Computed properties of Ti5Ru7 (P-3m1)

This crystal was built from Ti5Co7 (P-3m1; itself a constructed crystal) by replacing Co by Ru.

How was it computed?
The geometry is from PBEsol (VASP, 500 eV cutoff) under symmetry constraints. Values from the machine-learned potential SevenNet-l3i5 follow a separate relaxation.

Computing times, on virtual CPUs of a shared Intel Xeon server
Method | k-points | One run
PBEsol (VASP) | 8×8×4 | 1.9 min on 6 CPUs
r2SCAN (VASP) | 8×8×4 | 5.3 min on 8 CPUs
r2SCAN-L (VASP) | 8×8×4 | 2.8 min on 8 CPUs
SevenNet-l3i5 | n/a | 1.1 s on 1 CPU
One run is the wall time to compute the 12-atom cell from scratch, at fixed geometry with those k-points, plus any analysis of its bands, orbitals and charges, which differs between methods.

The density of states is a broadened average over interpolated bands, and can be 20% or more from the value at the Fermi level itself.

Where are the atoms?
data_Ti5Ru7
_symmetry_space_group_name_H-M 'P-3m1'
_symmetry_Int_Tables_number 164
_cell_length_a 5.119
_cell_length_b 5.119
_cell_length_c 7.911
_cell_angle_alpha 90
_cell_angle_beta 90
_cell_angle_gamma 120
loop_
_atom_site_label
_atom_site_fract_x
_atom_site_fract_y
_atom_site_fract_z
Ti1 0 0 0
Ti2 0.3333 0.6667 0.0773
Ti3 0.3333 0.6667 0.4531
Ru1 0 0 0.5
Ru2 0.347 0.1735 0.2471

What is known of its stability?
At 0 K, SevenNet-l3i5 finds it unstable, with imaginary vibration at the zone centre (down to 33i cm⁻¹).

What does the calculation predict?
Property | Method and value
Formation energy (eV/atom) | PBEsol gives −0.263, SevenNet-l3i5 gives −0.302
Volume per atom (Å³) | PBEsol gives 14.96, SevenNet-l3i5 gives 15.52
Density of states within 0.4 eV of E_F (states/eV per atom) | PBEsol gives 1.11

It has no band gap in PBEsol, and the states at the Fermi level are mainly Ru d and Ti d.